Relaxed structures: P4/mbm Nb3B2(100) on Fm-3m TiC(100)

4 cells of Nb3B2(100) on 9 of TiC(100), with [012] along [011]; the film is strained by +4.7% and −1.4% in the plane and −0.2% along its normal. The learned potential PET-MAD placed the film on the substrate, for up to three pairs of terminations. DFT then relaxed up to 6 Å on each side of the interface, with the rest of the substrate held and the rest of the film rigid, and the same atoms of each slab alone.

The interface (32 B, 54 C, 48 Nb and 54 Ti atoms), relaxed in r2SCAN+rVV10:
188
Lattice="9.1767 0 0 0 9.1767 0 0 0 38.4" pbc="T T F"
C -0.001 0 7.255
C 3.058 0 7.255
C 6.117 0 7.255
C -0.001 3.059 7.255
C 3.058 3.059 7.255
C 6.117 3.059 7.255
C -0.001 6.118 7.255
C 3.058 6.118 7.255
C 6.117 6.118 7.255
Ti 1.528 1.53 7.356
Ti 4.587 1.53 7.356
Ti 7.646 1.53 7.356
Ti 1.528 4.589 7.356
Ti 4.587 4.589 7.356
Ti 7.646 4.589 7.356
Ti 1.528 7.648 7.356
Ti 4.587 7.648 7.356
Ti 7.646 7.648 7.356
Ti 3.058 0.002 9.445
Ti 6.117 0.002 9.445
Ti 9.176 0.002 9.445
C 1.528 1.529 9.429
C 4.587 1.529 9.429
C 7.645 1.529 9.429
Ti 3.058 3.061 9.445
Ti 6.117 3.061 9.445
Ti 9.176 3.061 9.445
C 1.528 4.588 9.429
C 4.587 4.588 9.429
C 7.645 4.588 9.429
Ti 3.058 6.12 9.445
Ti 6.117 6.12 9.445
Ti 9.176 6.12 9.445
C 1.528 7.647 9.429
C 4.587 7.647 9.429
C 7.645 7.647 9.429
C 0 -0.001 11.582
C 3.058 -0.001 11.582
C 6.117 -0.001 11.582
Ti 1.528 1.532 11.59
Ti 4.587 1.532 11.59
Ti 7.646 1.532 11.59
C 0 3.058 11.582
C 3.058 3.058 11.582
C 6.117 3.058 11.582
Ti 1.528 4.591 11.59
Ti 4.587 4.591 11.59
Ti 7.646 4.591 11.59
C 0 6.117 11.582
C 3.058 6.117 11.582
C 6.117 6.117 11.582
Ti 1.528 7.65 11.59
Ti 4.587 7.65 11.59
Ti 7.646 7.65 11.59
Ti 6.107 0.006 13.721
C 7.647 1.53 13.732
Ti 3.066 3.064 13.734
Ti 6.118 3.058 13.734
Ti 9.171 3.069 13.721
Ti 0.012 6.117 13.737
Ti 3.06 6.117 13.738
Ti 6.113 6.111 13.734
Ti 0.001 9.176 13.722
Ti 3.06 9.165 13.737
C 1.528 1.524 13.771
C 4.584 1.523 13.754
C 1.532 4.594 13.768
C 4.588 4.588 13.757
C 7.654 4.592 13.754
C 1.53 7.646 13.764
C 4.583 7.645 13.768
C 7.652 7.649 13.771
Ti 1.527 1.532 15.817
Ti 7.645 7.649 15.816
Ti 4.555 1.511 15.876
Ti 7.655 1.522 15.855
C 3.051 3.042 15.948
C 0.02 3.059 15.874
C 6.11 3.066 15.884
Ti 1.545 4.58 15.88
Ti 4.602 4.574 15.883
Ti 7.665 4.622 15.876
C 3.071 6.106 15.914
C 6.134 6.125 15.948
Ti 4.597 7.631 15.88
Ti 1.524 7.652 15.908
C 6.117 9.157 15.873
C 0.005 6.137 15.952
C 0.003 9.174 15.964
C 3.039 9.172 15.953
Ti 6.12 0.05 17.883
Ti 6.122 3.054 17.899
Ti 9.126 3.056 17.883
Ti 3.148 6.029 17.931
Ti 2.985 0.019 18.042
C 7.605 1.571 17.973
Ti 9.156 6.191 18.042
Ti 9.128 0.048 18.075
C 4.596 1.457 18.139
Ti 3.145 3.018 18.056
C 7.719 4.581 18.139
Ti 6.158 6.031 18.056
C 4.65 4.526 18.154
C 1.536 7.64 18.228
C 1.526 4.591 18.39
C 4.586 7.65 18.388
C 1.477 1.548 18.649
C 7.627 7.699 18.649
B 0.429 1.843 19.791
B 2.343 4.468 19.752
B 4.706 6.832 19.751
B 7.332 8.746 19.791
Nb 7.175 1.999 20.146
Nb 4.678 0.006 20.194
Nb 9.168 4.497 20.194
Nb 2.211 6.96 20.209
Nb 4.703 4.471 20.595
Nb 2.52 2.072 20.904
Nb 7.102 6.655 20.905
Nb 0.248 8.926 21.052
B 4.925 2.031 21.443
B 7.142 4.249 21.443
B 0.285 6.537 21.495
B 2.637 8.889 21.494
Nb 6.715 0.152 22.03
Nb 9.022 2.459 22.03
Nb 2.093 4.793 22.049
Nb 4.381 7.081 22.048
B 3.941 2.99 22.633
B 6.183 5.233 22.633
B 1.665 0.671 22.707
B 8.503 7.509 22.707
Nb 4.082 0.546 23.198
Nb 6.342 2.831 23.171
Nb 8.627 5.091 23.199
Nb 1.791 7.382 23.234
Nb 8.675 0.499 24.017
Nb 1.785 2.811 23.999
Nb 4.076 5.098 23.984
Nb 6.363 7.389 23.999
B 6.232 0.657 24.466
B 8.516 2.941 24.466
B 1.631 5.239 24.477
B 3.934 7.542 24.477
Nb 2.102 0.189 25.135
Nb 4.396 2.483 25.135
Nb 6.69 4.777 25.135
Nb 8.984 7.072 25.135
B 0.278 2.016 25.795
B 2.572 4.31 25.795
B 4.866 6.604 25.795
B 7.161 8.898 25.795
Nb 7.021 2.15 26.224
Nb 0.139 4.444 26.224
Nb 2.433 6.738 26.224
Nb 4.727 9.032 26.224
Nb 2.432 2.152 27.11
Nb 4.726 4.446 27.11
Nb 7.021 6.74 27.11
Nb 0.138 9.034 27.11
B 4.854 2.024 27.525
B 7.148 4.319 27.525
B 0.265 6.613 27.525
B 2.559 8.907 27.525
Nb 6.702 0.178 28.231
Nb 8.996 2.472 28.231
Nb 2.114 4.766 28.231
Nb 4.408 7.06 28.231
B 1.591 0.698 28.916
B 3.885 2.992 28.916
B 6.18 5.287 28.916
B 8.474 7.581 28.916
Nb 4.014 0.569 29.29
Nb 6.309 2.863 29.29
Nb 8.603 5.157 29.29
Nb 1.72 7.452 29.29
Nb 8.62 0.552 30.157
Nb 1.738 2.846 30.157
Nb 4.032 5.141 30.157
Nb 6.326 7.435 30.157
B 6.101 0.777 30.425
B 8.395 3.071 30.425
B 1.513 5.365 30.425
B 3.807 7.659 30.425
Nb 2.203 0.083 31.222
Nb 4.497 2.377 31.222
Nb 6.791 4.671 31.222
Nb 9.085 6.965 31.222

The strained slab of P4/mbm Nb3B2(100) alone (32 B and 48 Nb atoms), relaxed in r2SCAN+rVV10:
80
Lattice="9.1767 0 0 0 9.1767 0 0 0 25.6" pbc="T T F"
B 0.337 1.952 7.13
B 2.632 4.246 7.13
B 4.926 6.54 7.13
B 7.22 8.834 7.13
Nb 7.191 1.981 7.364
Nb 0.308 4.275 7.364
Nb 2.603 6.569 7.364
Nb 4.897 8.863 7.364
Nb 2.51 2.074 8.087
Nb 4.804 4.368 8.087
Nb 7.098 6.662 8.087
Nb 0.215 8.957 8.087
B 4.959 1.919 8.594
B 7.253 4.213 8.594
B 0.37 6.507 8.594
B 2.664 8.802 8.594
Nb 6.723 0.155 9.308
Nb 9.017 2.449 9.308
Nb 2.135 4.743 9.308
Nb 4.429 7.037 9.308
B 1.67 0.619 9.859
B 3.964 2.913 9.859
B 6.259 5.207 9.859
B 8.553 7.502 9.859
Nb 4.078 0.506 10.384
Nb 6.372 2.8 10.384
Nb 8.666 5.094 10.384
Nb 1.783 7.388 10.384
Nb 8.705 0.467 11.227
Nb 1.823 2.761 11.227
Nb 4.117 5.055 11.227
Nb 6.411 7.349 11.227
B 6.243 0.634 11.698
B 8.537 2.928 11.698
B 1.655 5.222 11.698
B 3.949 7.516 11.698
Nb 2.128 0.161 12.349
Nb 4.423 2.455 12.349
Nb 6.717 4.749 12.349
Nb 9.011 7.043 12.349
B 0.305 1.987 13.009
B 2.599 4.281 13.009
B 4.893 6.575 13.009
B 7.188 8.87 13.009
Nb 7.048 2.121 13.438
Nb 0.166 4.415 13.438
Nb 2.46 6.709 13.438
Nb 4.754 9.003 13.438
Nb 2.459 2.123 14.325
Nb 4.753 4.418 14.325
Nb 7.048 6.712 14.325
Nb 0.165 9.006 14.325
B 4.881 1.996 14.739
B 7.175 4.29 14.739
B 0.292 6.584 14.739
B 2.586 8.878 14.739
Nb 6.729 0.149 15.445
Nb 9.023 2.443 15.445
Nb 2.141 4.738 15.445
Nb 4.435 7.032 15.445
B 1.618 0.67 16.13
B 3.913 2.964 16.13
B 6.207 5.258 16.13
B 8.501 7.552 16.13
Nb 4.042 0.54 16.505
Nb 6.336 2.835 16.505
Nb 8.63 5.129 16.505
Nb 1.747 7.423 16.505
Nb 8.647 0.524 17.371
Nb 1.765 2.818 17.371
Nb 4.059 5.112 17.371
Nb 6.353 7.406 17.371
B 6.128 0.748 17.639
B 8.422 3.042 17.639
B 1.54 5.337 17.639
B 3.834 7.631 17.639
Nb 2.23 0.054 18.436
Nb 4.524 2.348 18.436
Nb 6.818 4.642 18.436
Nb 9.112 6.937 18.436

The interface (32 B, 54 C, 48 Nb and 54 Ti atoms), relaxed in r2SCAN+rVV10:
188
Lattice="9.1767 0 0 0 9.1767 0 0 0 38.4" pbc="T T F"
C -0.001 0 7.341
C 3.058 0 7.341
C 6.117 0 7.341
C -0.001 3.059 7.341
C 3.058 3.059 7.341
C 6.117 3.059 7.341
C -0.001 6.118 7.341
C 3.058 6.118 7.341
C 6.117 6.118 7.341
Ti 1.528 1.53 7.442
Ti 4.587 1.53 7.442
Ti 7.646 1.53 7.442
Ti 1.528 4.589 7.442
Ti 4.587 4.589 7.442
Ti 7.646 4.589 7.442
Ti 1.528 7.648 7.442
Ti 4.587 7.648 7.442
Ti 7.646 7.648 7.442
Ti 3.058 0.002 9.531
Ti 6.117 0.002 9.531
Ti 9.176 0.002 9.531
C 1.528 1.529 9.515
C 4.587 1.529 9.515
C 7.645 1.529 9.515
Ti 3.058 3.061 9.531
Ti 6.117 3.061 9.531
Ti 9.176 3.061 9.531
C 1.528 4.588 9.515
C 4.587 4.588 9.515
C 7.645 4.588 9.515
Ti 3.058 6.12 9.531
Ti 6.117 6.12 9.531
Ti 9.176 6.12 9.531
C 1.528 7.647 9.515
C 4.587 7.647 9.515
C 7.645 7.647 9.515
C 0 -0.001 11.668
C 3.058 -0.001 11.668
C 6.117 -0.001 11.668
Ti 1.528 1.532 11.676
Ti 4.587 1.532 11.676
Ti 7.646 1.532 11.676
C 0 3.058 11.668
C 3.058 3.058 11.668
C 6.117 3.058 11.668
Ti 1.528 4.591 11.676
Ti 4.587 4.591 11.676
Ti 7.646 4.591 11.676
C 0 6.117 11.668
C 3.058 6.117 11.668
C 6.117 6.117 11.668
Ti 1.528 7.65 11.676
Ti 4.587 7.65 11.676
Ti 7.646 7.65 11.676
Ti 6.117 0 13.83
C 4.587 1.531 13.818
C 7.647 1.53 13.848
Ti 6.121 3.048 13.806
Ti 3.059 3.058 13.814
Ti 9.171 3.063 13.819
C 1.528 4.59 13.843
Ti 0.003 6.115 13.816
Ti 3.054 6.123 13.819
Ti 6.126 6.125 13.819
C 4.588 7.647 13.848
C 7.649 7.645 13.833
Ti 3.069 9.173 13.806
Ti 9.169 9.168 13.819
C 1.528 1.533 13.857
C 4.585 4.589 13.857
C 7.653 4.587 13.854
C 1.531 7.641 13.854
Ti 1.519 1.532 15.901
Ti 4.586 4.598 15.902
C 0.014 0.007 16.026
C 3.042 0.003 15.981
C 6.117 0 16.008
Ti 4.58 1.537 15.952
Ti 7.659 1.522 15.962
C 3.04 3.077 16.012
C 6.115 3.075 15.982
Ti 1.544 4.573 15.971
Ti 7.641 4.577 15.953
C 0.017 6.1 15.975
C 6.111 6.103 16.026
Ti 4.595 7.635 15.962
Ti 7.648 7.645 15.964
Ti 1.54 7.653 15.954
C 0.005 3.039 16.06
C 3.078 6.112 16.06
Ti 6.121 2.972 17.997
Ti 0.086 6.033 17.979
Ti 3.144 9.173 17.996
Ti 6.089 0.027 18.095
C 4.564 1.552 18.053
Ti 2.974 3.143 18.105
Ti 6.128 6.25 18.123
C 7.659 7.634 18.099
Ti 9.043 9.164 18.122
Ti 9.143 3.014 18.183
Ti 3.103 6.151 18.183
C 7.593 1.518 18.308
C 1.512 4.605 18.299
C 4.599 7.7 18.308
C 7.707 4.59 18.438
C 1.528 7.589 18.431
C 1.613 1.511 18.748
C 4.605 4.505 18.745
Nb 4.176 1.934 20.121
Nb 8.26 7.027 20.105
Nb 6.334 4.459 20.197
Nb 1.655 8.955 20.197
B 1.646 2.132 20.263
B 3.981 4.466 20.261
Nb 6.92 1.663 20.705
B 6.165 6.673 20.656
Nb 4.45 8.369 20.704
B 8.616 9.124 20.655
Nb 9.073 4.202 20.76
Nb 1.912 6.215 20.761
B 2.586 1.256 21.72
B 4.857 3.525 21.719
B 7.178 5.808 21.838
B 0.304 8.11 21.837
Nb 2.424 3.688 22.034
Nb 0.136 1.482 22.159
Nb 4.63 5.976 22.16
Nb 6.966 8.323 22.185
Nb 4.759 1.353 22.934
Nb 7.036 3.677 22.977
Nb 0.133 5.979 22.976
Nb 2.435 8.252 22.977
B 7.146 1.29 23.366
B 0.281 3.576 23.362
B 2.536 5.831 23.361
B 4.822 8.143 23.366
Nb 2.111 1.732 24.064
Nb 4.38 4.001 24.064
Nb 6.66 6.319 24.115
Nb 8.969 8.628 24.115
B 6.193 2.212 24.697
B 8.49 4.506 24.71
B 1.606 6.798 24.71
B 3.9 9.095 24.697
Nb 8.632 2.069 25.171
Nb 1.75 4.363 25.171
Nb 4.044 6.657 25.171
Nb 6.338 8.951 25.171
Nb 4.045 2.065 26.048
Nb 6.34 4.359 26.048
Nb 8.634 6.653 26.048
Nb 1.751 8.947 26.048
B 1.608 2.208 26.492
B 3.902 4.503 26.492
B 6.196 6.797 26.492
B 8.49 9.091 26.492
Nb 6.676 1.732 27.14
Nb 8.97 4.026 27.14
Nb 2.088 6.321 27.14
Nb 4.382 8.615 27.14
B 2.555 1.262 27.816
B 4.849 3.556 27.816
B 7.143 5.851 27.816
B 0.261 8.145 27.816
Nb 0.136 1.389 28.253
Nb 2.43 3.683 28.253
Nb 4.724 5.977 28.253
Nb 7.018 8.271 28.253
Nb 4.713 1.4 29.104
Nb 7.008 3.694 29.104
Nb 0.125 5.988 29.104
Nb 2.419 8.282 29.104
B 7.223 1.184 29.477
B 0.341 3.478 29.477
B 2.635 5.772 29.477
B 4.929 8.067 29.477
Nb 2.074 1.743 30.336
Nb 4.368 4.037 30.336
Nb 6.662 6.331 30.336
Nb 8.957 8.626 30.336
B 6.311 2.098 30.672
B 8.605 4.392 30.672
B 1.722 6.686 30.672
B 4.016 8.98 30.672
Nb 8.53 2.173 31.156
Nb 1.647 4.467 31.156
Nb 3.942 6.761 31.156
Nb 6.236 9.056 31.156

The strained slab of P4/mbm Nb3B2(100) alone (32 B and 48 Nb atoms), relaxed in r2SCAN+rVV10:
80
Lattice="9.1767 0 0 0 9.1767 0 0 0 25.6" pbc="T T F"
Nb 3.999 2.104 7.263
Nb 6.293 4.399 7.263
Nb 8.587 6.693 7.263
Nb 1.705 8.987 7.263
B 1.778 2.031 7.725
B 4.072 4.326 7.725
B 6.366 6.62 7.725
B 8.66 8.914 7.725
Nb 6.748 1.649 8.08
Nb 9.042 3.943 8.08
Nb 2.16 6.238 8.08
Nb 4.454 8.532 8.08
B 2.689 1.119 8.938
B 4.984 3.414 8.938
B 7.278 5.708 8.938
B 0.395 8.002 8.938
Nb 0.139 1.376 9.302
Nb 2.433 3.671 9.302
Nb 4.727 5.965 9.302
Nb 7.021 8.259 9.302
Nb 4.764 1.339 10.149
Nb 7.058 3.634 10.149
Nb 0.175 5.928 10.149
Nb 2.47 8.222 10.149
B 7.166 1.232 10.574
B 0.283 3.526 10.574
B 2.577 5.82 10.574
B 4.871 8.114 10.574
Nb 2.112 1.697 11.272
Nb 4.406 3.991 11.272
Nb 6.7 6.285 11.272
Nb 8.994 8.579 11.272
B 6.221 2.176 11.913
B 8.515 4.47 11.913
B 1.633 6.764 11.913
B 3.927 9.058 11.913
Nb 8.657 2.035 12.362
Nb 1.774 4.329 12.362
Nb 4.069 6.624 12.362
Nb 6.363 8.918 12.362
Nb 4.07 2.031 13.239
Nb 6.364 4.326 13.239
Nb 8.659 6.62 13.239
Nb 1.776 8.914 13.239
B 1.633 2.175 13.683
B 3.927 4.469 13.683
B 6.221 6.763 13.683
B 8.515 9.058 13.683
Nb 6.701 1.699 14.331
Nb 8.995 3.993 14.331
Nb 2.112 6.287 14.331
Nb 4.407 8.581 14.331
B 2.58 1.229 15.007
B 4.874 3.523 15.007
B 7.168 5.817 15.007
B 0.286 8.111 15.007
Nb 0.16 1.355 15.444
Nb 2.454 3.649 15.444
Nb 4.748 5.944 15.444
Nb 7.043 8.238 15.444
Nb 4.738 1.366 16.296
Nb 7.032 3.66 16.296
Nb 0.15 5.955 16.296
Nb 2.444 8.249 16.296
B 7.248 1.151 16.668
B 0.365 3.445 16.668
B 2.659 5.739 16.668
B 4.954 8.033 16.668
Nb 2.099 1.71 17.527
Nb 4.393 4.004 17.527
Nb 6.687 6.298 17.527
Nb 8.981 8.592 17.527
B 6.335 2.064 17.863
B 8.63 4.359 17.863
B 1.747 6.653 17.863
B 4.041 8.947 17.863
Nb 8.555 2.14 18.347
Nb 1.672 4.434 18.347
Nb 3.966 6.728 18.347
Nb 6.261 9.022 18.347

The interface (32 B, 54 C, 48 Nb and 54 Ti atoms), relaxed in r2SCAN+rVV10:
188
Lattice="9.1767 0 0 0 9.1767 0 0 0 38.4" pbc="T T F"
C -0.001 0 7.233
C 3.058 0 7.233
C 6.117 0 7.233
C -0.001 3.059 7.233
C 3.058 3.059 7.233
C 6.117 3.059 7.233
C -0.001 6.118 7.233
C 3.058 6.118 7.233
C 6.117 6.118 7.233
Ti 1.528 1.53 7.333
Ti 4.587 1.53 7.333
Ti 7.646 1.53 7.333
Ti 1.528 4.589 7.333
Ti 4.587 4.589 7.333
Ti 7.646 4.589 7.333
Ti 1.528 7.648 7.333
Ti 4.587 7.648 7.333
Ti 7.646 7.648 7.333
Ti 3.058 0.002 9.423
Ti 6.117 0.002 9.423
Ti 9.176 0.002 9.423
C 1.528 1.529 9.406
C 4.587 1.529 9.406
C 7.645 1.529 9.406
Ti 3.058 3.061 9.423
Ti 6.117 3.061 9.423
Ti 9.176 3.061 9.423
C 1.528 4.588 9.406
C 4.587 4.588 9.406
C 7.645 4.588 9.406
Ti 3.058 6.12 9.423
Ti 6.117 6.12 9.423
Ti 9.176 6.12 9.423
C 1.528 7.647 9.406
C 4.587 7.647 9.406
C 7.645 7.647 9.406
C 0 -0.001 11.559
C 3.058 -0.001 11.559
C 6.117 -0.001 11.559
Ti 1.528 1.532 11.567
Ti 4.587 1.532 11.567
Ti 7.646 1.532 11.567
C 0 3.058 11.559
C 3.058 3.058 11.559
C 6.117 3.058 11.559
Ti 1.528 4.591 11.567
Ti 4.587 4.591 11.567
Ti 7.646 4.591 11.567
C 0 6.117 11.559
C 3.058 6.117 11.559
C 6.117 6.117 11.559
Ti 1.528 7.65 11.567
Ti 4.587 7.65 11.567
Ti 7.646 7.65 11.567
Ti 3.054 0.017 13.706
Ti 6.125 0.01 13.725
Ti 9.172 0.004 13.699
C 1.532 1.527 13.724
C 4.577 1.529 13.729
C 7.647 1.53 13.735
Ti 3.071 3.046 13.712
Ti 6.114 3.063 13.713
Ti 9.167 3.051 13.725
C 1.535 4.592 13.749
C 4.586 4.591 13.744
C 7.647 4.599 13.729
Ti 3.067 6.109 13.684
Ti 6.13 6.105 13.712
Ti 9.159 6.122 13.706
C 4.585 7.642 13.749
C 7.65 7.645 13.724
C 1.535 7.642 13.751
Ti 7.632 1.545 15.847
C 6.114 3.062 15.834
Ti 1.533 4.599 15.774
Ti 1.553 7.623 15.796
Ti 4.578 7.643 15.774
Ti 1.516 1.543 15.869
Ti 4.596 1.492 15.879
C 0.005 3.076 15.937
C 3.028 3.073 15.898
Ti 4.575 4.601 15.875
Ti 7.685 4.58 15.879
C 0.051 6.104 15.934
C 6.104 6.149 15.898
Ti 7.633 7.661 15.869
C 3.072 9.126 15.935
C 0.008 9.168 15.859
C 6.101 9.171 15.937
C 3.055 6.122 16.065
Ti 9.124 0.052 17.836
Ti 6.127 3.049 17.827
Ti 2.985 3.006 17.935
Ti 6.17 6.191 17.935
C 1.505 1.534 18.026
Ti 0.048 6.007 18.048
C 7.643 7.671 18.026
Ti 3.17 9.128 18.048
C 4.551 1.553 18.062
C 7.624 4.625 18.062
Ti 6.176 0.083 18.187
C 7.62 1.556 18.153
Ti 9.094 3.001 18.186
C 4.681 4.495 18.236
Ti 3.223 5.954 18.291
C 1.311 7.866 18.895
C 1.524 4.755 19.076
C 4.421 7.652 19.077
Nb 1.575 0.681 19.978
Nb 4.447 2.616 20.023
Nb 6.561 4.729 20.024
Nb 8.496 7.601 19.978
B 2.411 4.39 20.317
B 4.784 6.765 20.318
Nb 7.226 1.951 20.429
Nb 2.103 7.073 20.799
B 0.189 2.281 20.864
B 6.895 8.988 20.864
Nb 4.444 0.045 21.004
Nb 9.131 4.732 21.004
Nb 4.465 4.712 21.858
Nb 9.083 0.094 22.048
Nb 2.292 2.374 21.962
Nb 6.803 6.885 21.962
B 0.063 6.829 22.292
B 2.348 9.114 22.292
B 4.633 2.229 22.399
B 6.947 4.543 22.399
Nb 1.853 5.039 22.917
Nb 4.137 7.323 22.917
Nb 6.412 0.478 23.004
Nb 8.698 2.764 23.004
B 1.418 0.91 23.691
B 3.691 3.224 23.674
B 5.952 5.486 23.675
B 8.267 7.758 23.691
Nb 3.832 0.742 24.108
Nb 6.123 3.054 24.122
Nb 8.435 5.345 24.108
Nb 1.549 7.628 24.087
Nb 8.413 0.764 24.975
Nb 1.542 3.061 24.966
Nb 3.823 5.354 24.955
Nb 6.116 7.634 24.966
B 5.984 0.893 25.421
B 8.279 3.188 25.421
B 1.396 5.482 25.421
B 3.69 7.776 25.421
Nb 1.868 0.428 26.081
Nb 4.162 2.722 26.081
Nb 6.457 5.017 26.081
Nb 8.751 7.311 26.081
B 0.051 2.245 26.707
B 2.346 4.539 26.707
B 4.64 6.833 26.707
B 6.934 9.127 26.707
Nb 4.475 0.112 27.19
Nb 6.77 2.406 27.19
Nb 9.064 4.701 27.19
Nb 2.181 6.995 27.19
Nb 9.098 0.079 28.035
Nb 2.215 2.373 28.035
Nb 4.509 4.668 28.035
Nb 6.803 6.962 28.035
B 4.63 2.251 28.546
B 6.925 4.546 28.546
B 0.042 6.84 28.546
B 2.336 9.134 28.546
Nb 6.452 0.432 29.096
Nb 8.746 2.726 29.096
Nb 1.864 5.02 29.096
Nb 4.158 7.314 29.096
B 1.356 0.938 29.796
B 3.651 3.232 29.796
B 5.945 5.527 29.796
B 8.239 7.821 29.796
Nb 3.801 0.788 30.324
Nb 6.095 3.083 30.324
Nb 8.39 5.377 30.324
Nb 1.507 7.671 30.324
Nb 8.307 0.868 31.049
Nb 1.424 3.162 31.049
Nb 3.718 5.456 31.049
Nb 6.012 7.75 31.049
B 5.992 0.887 31.261
B 8.287 3.182 31.261
B 1.404 5.476 31.261
B 3.698 7.77 31.261

The strained slab of P4/mbm Nb3B2(100) alone (32 B and 48 Nb atoms), relaxed in r2SCAN+rVV10:
80
Lattice="9.1767 0 0 0 9.1767 0 0 0 25.6" pbc="T T F"
Nb 1.807 0.485 7.153
Nb 4.101 2.78 7.153
Nb 6.395 5.074 7.153
Nb 8.69 7.368 7.153
B 0.165 2.128 7.931
B 2.459 4.422 7.931
B 4.753 6.716 7.931
B 7.047 9.01 7.931
Nb 4.553 0.033 8.199
Nb 6.847 2.327 8.199
Nb 9.142 4.622 8.199
Nb 2.259 6.916 8.199
Nb 9.158 0.017 9.068
Nb 2.275 2.312 9.068
Nb 4.569 4.606 9.068
Nb 6.864 6.9 9.068
B 4.702 2.179 9.454
B 6.996 4.473 9.454
B 0.113 6.767 9.454
B 2.408 9.062 9.454
Nb 6.464 0.416 10.161
Nb 8.758 2.71 10.161
Nb 1.876 5.005 10.161
Nb 4.17 7.299 10.161
B 1.429 0.864 10.85
B 3.723 3.158 10.85
B 6.017 5.452 10.85
B 8.311 7.746 10.85
Nb 3.858 0.729 11.272
Nb 6.152 3.023 11.272
Nb 8.446 5.317 11.272
Nb 1.563 7.611 11.272
Nb 8.451 0.724 12.134
Nb 1.568 3.018 12.134
Nb 3.863 5.313 12.134
Nb 6.157 7.607 12.134
B 6.016 0.861 12.598
B 8.31 3.155 12.598
B 1.427 5.449 12.598
B 3.721 7.743 12.598
Nb 1.899 0.396 13.258
Nb 4.194 2.69 13.258
Nb 6.488 4.984 13.258
Nb 8.782 7.278 13.258
B 0.083 2.212 13.885
B 2.377 4.506 13.885
B 4.671 6.801 13.885
B 6.965 9.095 13.885
Nb 4.506 0.08 14.368
Nb 6.801 2.374 14.368
Nb 9.095 4.668 14.368
Nb 2.212 6.962 14.368
Nb 9.129 0.046 15.212
Nb 2.246 2.341 15.212
Nb 4.54 4.635 15.212
Nb 6.834 6.929 15.212
B 4.661 2.219 15.723
B 6.956 4.513 15.723
B 0.073 6.807 15.723
B 2.367 9.101 15.723
Nb 6.483 0.399 16.273
Nb 8.777 2.693 16.273
Nb 1.895 4.988 16.273
Nb 4.189 7.282 16.273
B 1.387 0.905 16.973
B 3.682 3.2 16.973
B 5.976 5.494 16.973
B 8.27 7.788 16.973
Nb 3.832 0.756 17.502
Nb 6.126 3.05 17.502
Nb 8.421 5.344 17.502
Nb 1.538 7.638 17.502
Nb 8.338 0.835 18.226
Nb 1.455 3.129 18.226
Nb 3.749 5.424 18.226
Nb 6.043 7.718 18.226
B 6.023 0.855 18.438
B 8.318 3.149 18.438
B 1.435 5.443 18.438
B 3.729 7.737 18.438
